Relaxed structures from a DFT study of SiHN(C(CH3)(NCH(CH3)2))(CH(CH3)2) adsorbed on Cu(111)

They can include metastable forms and reference structures, such as a clean host or a free molecule. Learned potentials proposed many of the starting structures, and made any amorphous part.

A slab (C8Cu100H18N2Si), relaxed in rev-vdW-DF2 with the first 50 atoms held:
129
Lattice="12.7551 0 0 -6.3776 11.0463 0 0 0 25" pbc="T T F"
Cu 1.275 0.736 6
Cu 3.826 0.736 6
Cu 6.378 0.736 6
Cu 8.929 0.736 6
Cu 11.48 0.736 6
Cu 0 2.946 6
Cu 2.551 2.946 6
Cu 5.102 2.946 6
Cu 7.653 2.946 6
Cu 10.204 2.946 6
Cu -1.276 5.155 6
Cu 1.275 5.155 6
Cu 3.826 5.155 6
Cu 6.378 5.155 6
Cu 8.929 5.155 6
Cu -2.551 7.364 6
Cu 0 7.364 6
Cu 2.551 7.364 6
Cu 5.102 7.364 6
Cu 7.653 7.364 6
Cu -3.827 9.573 6
Cu -1.276 9.573 6
Cu 1.275 9.573 6
Cu 3.826 9.573 6
Cu 6.378 9.573 6
Cu 0 0 8.083
Cu 2.551 0 8.083
Cu 5.102 0 8.083
Cu 7.653 0 8.083
Cu 10.204 0 8.083
Cu -1.276 2.209 8.083
Cu 1.276 2.209 8.083
Cu 3.826 2.209 8.083
Cu 6.378 2.209 8.083
Cu 8.929 2.209 8.083
Cu -2.551 4.418 8.083
Cu 0 4.418 8.083
Cu 2.551 4.418 8.083
Cu 5.102 4.418 8.083
Cu 7.653 4.418 8.083
Cu -3.827 6.628 8.083
Cu -1.276 6.628 8.083
Cu 1.275 6.628 8.083
Cu 3.826 6.628 8.083
Cu 6.378 6.628 8.083
Cu -5.102 8.837 8.083
Cu -2.551 8.837 8.083
Cu 0 8.837 8.083
Cu 2.551 8.837 8.083
Cu 5.102 8.837 8.083
Cu -0.008 1.471 10.143
Cu 2.547 1.483 10.138
Cu 5.092 1.489 10.147
Cu 7.648 1.473 10.149
Cu -1.285 3.686 10.149
Cu 1.263 3.687 10.139
Cu 6.377 3.687 10.147
Cu 1.254 8.107 10.125
Cu 3.815 8.104 10.15
Cu 6.392 8.11 10.112
Cu -5.102 10.32 10.141
Cu -2.557 10.322 10.146
Cu -0.011 10.322 10.149
Cu 10.198 1.475 10.15
Cu 3.821 3.721 10.189
Cu 8.923 3.686 10.153
Cu -2.561 5.898 10.152
Cu -0.007 5.9 10.152
Cu 2.565 5.87 10.178
Cu 5.073 5.865 10.169
Cu 7.638 5.897 10.157
Cu -3.829 8.112 10.151
Cu -1.29 8.113 10.153
Cu 2.556 10.297 10.185
Cu 5.083 10.297 10.178
Cu 5.243 7.346 12.116
Cu 1.269 0.753 12.21
Cu 3.813 0.757 12.203
Cu 6.356 0.758 12.216
Cu 8.91 0.757 12.217
Cu 11.477 0.759 12.212
Cu -0.022 2.942 12.207
Cu 7.645 2.948 12.219
Cu 10.191 2.95 12.22
Cu 2.531 2.964 12.16
Cu 5.094 2.982 12.19
Cu 1.22 5.132 12.202
Cu 6.389 5.139 12.228
Cu -1.305 5.152 12.218
Cu 8.923 5.154 12.224
Cu 2.373 7.338 12.159
Cu -2.567 7.374 12.222
Cu -0.075 7.371 12.224
Cu 7.694 7.37 12.221
Cu -3.827 9.595 12.219
Cu -1.302 9.595 12.223
Cu 1.22 9.592 12.213
Cu 6.407 9.591 12.2
Cu 3.824 9.611 12.31
Cu 3.81 5.29 12.761
Si 3.83 7.703 13.823
H 3.156 3.095 14.087
H 3.817 9.266 14.082
N 3.643 4.942 14.821
C 3.267 3.534 15.107
H 5.33 2.869 15.211
H 1.149 3.991 15.192
H 5.599 9.559 15.308
N 4.066 7.137 15.485
H 4.128 1.624 15.612
H 1.563 2.315 15.61
C 4.378 2.689 15.736
C 1.878 3.364 15.729
C 3.843 5.805 15.785
H 6.56 8.147 15.81
C 5.776 8.85 16.129
H 3.075 9.693 16.101
C 4.505 8.101 16.54
H 4.532 2.877 16.807
H 1.824 3.611 16.798
C 3.367 9.043 16.939
H 6.152 9.423 16.99
C 3.837 5.439 17.252
H 2.478 8.478 17.256
H 3.443 4.439 17.412
H 4.774 7.506 17.419
H 4.861 5.46 17.657
H 3.227 6.145 17.832
H 3.686 9.687 17.772

A slab (C8Cu100H18N2Si), relaxed in rev-vdW-DF2 with the first 50 atoms held:
129
Lattice="12.7551 0 0 -6.3776 11.0463 0 0 0 25" pbc="T T F"
Cu 1.275 0.736 6
Cu 3.826 0.736 6
Cu 6.378 0.736 6
Cu 8.929 0.736 6
Cu 11.48 0.736 6
Cu 0 2.946 6
Cu 2.551 2.946 6
Cu 5.102 2.946 6
Cu 7.653 2.946 6
Cu 10.204 2.946 6
Cu -1.276 5.155 6
Cu 1.275 5.155 6
Cu 3.826 5.155 6
Cu 6.378 5.155 6
Cu 8.929 5.155 6
Cu -2.551 7.364 6
Cu 0 7.364 6
Cu 2.551 7.364 6
Cu 5.102 7.364 6
Cu 7.653 7.364 6
Cu -3.827 9.573 6
Cu -1.276 9.573 6
Cu 1.275 9.573 6
Cu 3.826 9.573 6
Cu 6.378 9.573 6
Cu 0 0 8.083
Cu 2.551 0 8.083
Cu 5.102 0 8.083
Cu 7.653 0 8.083
Cu 10.204 0 8.083
Cu -1.276 2.209 8.083
Cu 1.276 2.209 8.083
Cu 3.826 2.209 8.083
Cu 6.378 2.209 8.083
Cu 8.929 2.209 8.083
Cu -2.551 4.418 8.083
Cu 0 4.418 8.083
Cu 2.551 4.418 8.083
Cu 5.102 4.418 8.083
Cu 7.653 4.418 8.083
Cu -3.827 6.628 8.083
Cu -1.276 6.628 8.083
Cu 1.275 6.628 8.083
Cu 3.826 6.628 8.083
Cu 6.378 6.628 8.083
Cu -5.102 8.837 8.083
Cu -2.551 8.837 8.083
Cu 0 8.837 8.083
Cu 2.551 8.837 8.083
Cu 5.102 8.837 8.083
Cu 5.097 1.443 10.108
Cu 0.005 1.478 10.137
Cu 10.199 1.478 10.148
Cu -1.275 3.689 10.143
Cu 6.372 3.7 10.149
Cu -2.566 5.897 10.146
Cu -0.014 5.894 10.15
Cu 2.522 5.912 10.116
Cu -3.837 8.103 10.146
Cu 6.371 8.107 10.148
Cu -5.103 10.319 10.142
Cu -2.563 10.31 10.147
Cu -0.01 10.302 10.149
Cu 5.097 10.313 10.146
Cu 2.564 1.521 10.211
Cu 7.643 1.475 10.151
Cu 1.317 3.684 10.213
Cu 3.809 3.684 10.164
Cu 8.924 3.687 10.151
Cu 5.102 5.891 10.16
Cu 7.629 5.888 10.181
Cu -1.292 8.1 10.15
Cu 1.256 8.109 10.151
Cu 3.815 8.104 10.151
Cu 2.543 10.314 10.153
Cu 5.133 2.802 12.11
Cu 3.697 5.279 12.15
Cu 1.282 0.749 12.183
Cu 3.812 0.703 12.221
Cu 6.388 0.694 12.218
Cu 8.93 0.741 12.223
Cu 11.474 0.745 12.199
Cu 7.666 2.929 12.212
Cu -0.007 2.954 12.164
Cu 10.2 2.951 12.216
Cu -1.301 5.164 12.212
Cu 1.219 5.192 12.22
Cu 8.93 5.159 12.22
Cu -2.574 7.37 12.219
Cu -0.032 7.38 12.225
Cu 2.506 7.422 12.219
Cu 5.085 7.415 12.205
Cu 7.642 7.388 12.214
Cu -3.846 9.575 12.213
Cu -1.295 9.566 12.218
Cu 1.262 9.584 12.222
Cu 3.818 9.599 12.218
Cu 6.373 9.598 12.213
Cu 6.393 5.177 12.307
Cu 2.639 3.015 12.758
Si 4.744 4.2 13.816
H 0.465 2.342 14.087
H 6.071 5.026 14.073
N 2.278 2.942 14.82
C 0.888 2.501 15.107
H 1.448 0.41 15.248
H 0.121 4.529 15.155
H 7.231 3.664 15.326
N 4.368 3.735 15.485
H -0.255 0.749 15.622
H -1.06 3.28 15.603
C -0.008 3.587 15.71
C 0.774 1.119 15.754
C 3.115 3.232 15.784
H 6.516 2.128 15.869
H 6.043 5.919 16.06
C 6.712 3.17 16.159
C 5.412 3.884 16.544
H 1 1.105 16.83
H 0.175 3.787 16.776
C 5.629 5.354 16.908
H 7.393 3.169 17.023
H 4.684 5.832 17.204
C 2.793 3.061 17.252
H 1.734 2.874 17.407
H 5.036 3.369 17.434
H 3.347 2.206 17.672
H 6.337 5.434 17.746
H 3.07 3.959 17.821

A slab (C8Cu100H18N2Si), relaxed in rev-vdW-DF2 with the first 50 atoms held:
129
Lattice="12.7551 0 0 -6.3776 11.0463 0 0 0 25" pbc="T T F"
Cu 1.275 0.736 6
Cu 3.826 0.736 6
Cu 6.378 0.736 6
Cu 8.929 0.736 6
Cu 11.48 0.736 6
Cu 0 2.946 6
Cu 2.551 2.946 6
Cu 5.102 2.946 6
Cu 7.653 2.946 6
Cu 10.204 2.946 6
Cu -1.276 5.155 6
Cu 1.275 5.155 6
Cu 3.826 5.155 6
Cu 6.378 5.155 6
Cu 8.929 5.155 6
Cu -2.551 7.364 6
Cu 0 7.364 6
Cu 2.551 7.364 6
Cu 5.102 7.364 6
Cu 7.653 7.364 6
Cu -3.827 9.573 6
Cu -1.276 9.573 6
Cu 1.275 9.573 6
Cu 3.826 9.573 6
Cu 6.378 9.573 6
Cu 0 0 8.083
Cu 2.551 0 8.083
Cu 5.102 0 8.083
Cu 7.653 0 8.083
Cu 10.204 0 8.083
Cu -1.276 2.209 8.083
Cu 1.276 2.209 8.083
Cu 3.826 2.209 8.083
Cu 6.378 2.209 8.083
Cu 8.929 2.209 8.083
Cu -2.551 4.418 8.083
Cu 0 4.418 8.083
Cu 2.551 4.418 8.083
Cu 5.102 4.418 8.083
Cu 7.653 4.418 8.083
Cu -3.827 6.628 8.083
Cu -1.276 6.628 8.083
Cu 1.275 6.628 8.083
Cu 3.826 6.628 8.083
Cu 6.378 6.628 8.083
Cu -5.102 8.837 8.083
Cu -2.551 8.837 8.083
Cu 0 8.837 8.083
Cu 2.551 8.837 8.083
Cu 5.102 8.837 8.083
Cu -0.007 1.475 10.141
Cu 7.644 1.479 10.144
Cu -1.287 3.688 10.143
Cu 6.375 3.692 10.124
Cu -2.564 5.893 10.146
Cu -0.017 5.89 10.137
Cu 2.54 5.897 10.142
Cu 5.099 5.893 10.145
Cu 7.649 5.897 10.148
Cu -3.829 8.107 10.138
Cu -1.286 8.104 10.14
Cu 6.372 8.105 10.148
Cu -5.11 10.318 10.137
Cu -0.001 10.311 10.136
Cu 2.561 1.495 10.223
Cu 5.089 1.479 10.163
Cu 10.197 1.478 10.152
Cu 1.291 3.664 10.193
Cu 3.795 3.679 10.177
Cu 8.912 3.682 10.159
Cu 1.263 8.101 10.151
Cu 3.82 8.105 10.151
Cu -2.553 10.348 10.18
Cu 2.541 10.314 10.157
Cu 5.091 10.313 10.151
Cu 1.222 0.723 12.195
Cu 6.43 0.655 12.205
Cu 8.937 0.733 12.223
Cu 11.458 0.737 12.22
Cu -0.055 2.94 12.186
Cu 7.632 2.952 12.233
Cu 10.175 2.953 12.219
Cu 5.105 3.077 12.177
Cu -1.302 5.16 12.21
Cu 1.239 5.189 12.168
Cu 3.808 5.211 12.192
Cu 6.379 5.204 12.215
Cu 8.913 5.162 12.218
Cu -2.571 7.365 12.209
Cu -0.023 7.363 12.216
Cu 2.538 7.376 12.215
Cu 5.093 7.385 12.216
Cu 7.647 7.379 12.21
Cu -1.279 9.547 12.191
Cu 1.28 9.546 12.227
Cu -3.856 9.569 12.174
Cu 3.818 9.575 12.224
Cu 6.358 9.574 12.211
Cu 3.799 0.75 12.33
Cu 2.523 2.944 12.43
Si 5.622 1.791 13.969
H 1.364 4.531 14.171
H -1.933 10.131 14.342
N 2.547 2.893 14.496
N 4.013 1.075 14.583
H -4.394 10.406 14.707
C 1.78 4.03 15.075
H 3.503 5.347 15.096
C 3.226 2.066 15.227
H 6.302 2.224 15.245
C -2.301 10.74 15.196
H -0.036 2.862 15.255
C -3.688 10.201 15.53
C 2.642 5.104 15.739
H -3.632 9.109 15.652
H 2.042 6.021 15.844
C 0.544 3.58 15.855
H -0.098 4.454 16.043
H -0.277 10.876 16.008
C -1.275 10.524 16.311
H -1.198 9.442 16.498
H -4.11 10.617 16.456
C 3.356 2.151 16.727
H 3.019 4.832 16.733
H 0.775 3.113 16.822
H 4.407 2.371 16.971
H 3.105 1.197 17.202
H 2.726 2.924 17.164
H -1.541 11.01 17.258

A slab (C8Cu100H18N2Si), relaxed in rev-vdW-DF2 with the first 50 atoms held:
129
Lattice="12.7551 0 0 -6.3776 11.0463 0 0 0 25" pbc="T T F"
Cu 1.275 0.736 6
Cu 3.826 0.736 6
Cu 6.378 0.736 6
Cu 8.929 0.736 6
Cu 11.48 0.736 6
Cu 0 2.946 6
Cu 2.551 2.946 6
Cu 5.102 2.946 6
Cu 7.653 2.946 6
Cu 10.204 2.946 6
Cu -1.276 5.155 6
Cu 1.275 5.155 6
Cu 3.826 5.155 6
Cu 6.378 5.155 6
Cu 8.929 5.155 6
Cu -2.551 7.364 6
Cu 0 7.364 6
Cu 2.551 7.364 6
Cu 5.102 7.364 6
Cu 7.653 7.364 6
Cu -3.827 9.573 6
Cu -1.276 9.573 6
Cu 1.275 9.573 6
Cu 3.826 9.573 6
Cu 6.378 9.573 6
Cu 0 0 8.083
Cu 2.551 0 8.083
Cu 5.102 0 8.083
Cu 7.653 0 8.083
Cu 10.204 0 8.083
Cu -1.276 2.209 8.083
Cu 1.276 2.209 8.083
Cu 3.826 2.209 8.083
Cu 6.378 2.209 8.083
Cu 8.929 2.209 8.083
Cu -2.551 4.418 8.083
Cu 0 4.418 8.083
Cu 2.551 4.418 8.083
Cu 5.102 4.418 8.083
Cu 7.653 4.418 8.083
Cu -3.827 6.628 8.083
Cu -1.276 6.628 8.083
Cu 1.275 6.628 8.083
Cu 3.826 6.628 8.083
Cu 6.378 6.628 8.083
Cu -5.102 8.837 8.083
Cu -2.551 8.837 8.083
Cu 0 8.837 8.083
Cu 2.551 8.837 8.083
Cu 5.102 8.837 8.083
Cu -0.007 1.472 10.143
Cu 2.547 1.483 10.138
Cu 5.092 1.489 10.147
Cu 7.648 1.473 10.149
Cu -1.285 3.686 10.149
Cu 1.263 3.688 10.139
Cu 6.378 3.686 10.146
Cu 1.256 8.106 10.128
Cu 3.814 8.105 10.149
Cu 6.393 8.111 10.11
Cu -5.101 10.32 10.141
Cu -2.556 10.322 10.146
Cu -0.01 10.322 10.149
Cu 10.199 1.475 10.15
Cu 3.821 3.721 10.19
Cu 8.923 3.686 10.153
Cu -2.56 5.898 10.153
Cu -0.006 5.901 10.152
Cu 2.566 5.872 10.18
Cu 5.074 5.865 10.167
Cu 7.639 5.897 10.157
Cu -3.828 8.113 10.151
Cu -1.289 8.113 10.153
Cu 2.556 10.297 10.186
Cu 5.084 10.298 10.177
Cu 5.241 7.348 12.109
Cu 1.27 0.753 12.21
Cu 3.814 0.757 12.203
Cu 6.356 0.758 12.216
Cu 8.911 0.757 12.217
Cu 11.478 0.76 12.212
Cu -0.021 2.943 12.207
Cu 7.646 2.948 12.219
Cu 2.531 2.964 12.16
Cu 5.096 2.981 12.189
Cu 10.192 2.95 12.22
Cu 1.221 5.133 12.202
Cu 6.39 5.14 12.227
Cu -1.305 5.153 12.219
Cu 8.923 5.154 12.223
Cu 2.377 7.339 12.166
Cu -2.566 7.374 12.222
Cu -0.073 7.371 12.223
Cu 7.694 7.371 12.219
Cu -3.826 9.595 12.218
Cu -1.301 9.595 12.223
Cu 1.222 9.592 12.213
Cu 6.408 9.591 12.198
Cu 3.827 9.614 12.311
Cu 3.814 5.285 12.75
Si 3.838 7.71 13.824
H 3.143 3.102 14.088
H 3.83 9.27 14.093
N 3.667 4.943 14.813
C 3.269 3.542 15.106
H 5.324 2.852 15.208
H 1.159 4.029 15.194
H 5.725 9.505 15.22
N 4.135 7.13 15.471
H 4.107 1.617 15.593
H 1.552 2.355 15.641
C 4.369 2.678 15.729
C 1.882 3.402 15.738
H 6.673 8.064 15.659
C 3.903 5.801 15.774
C 5.929 8.786 16.026
H 3.263 9.712 16.157
C 4.661 8.073 16.506
H 4.522 2.852 16.803
H 1.839 3.67 16.803
H 6.369 9.344 16.866
C 3.579 9.047 16.974
C 3.929 5.431 17.24
H 2.691 8.509 17.338
H 3.481 4.456 17.412
H 4.963 7.462 17.364
H 4.966 5.389 17.608
H 3.383 6.17 17.842
H 3.965 9.674 17.791
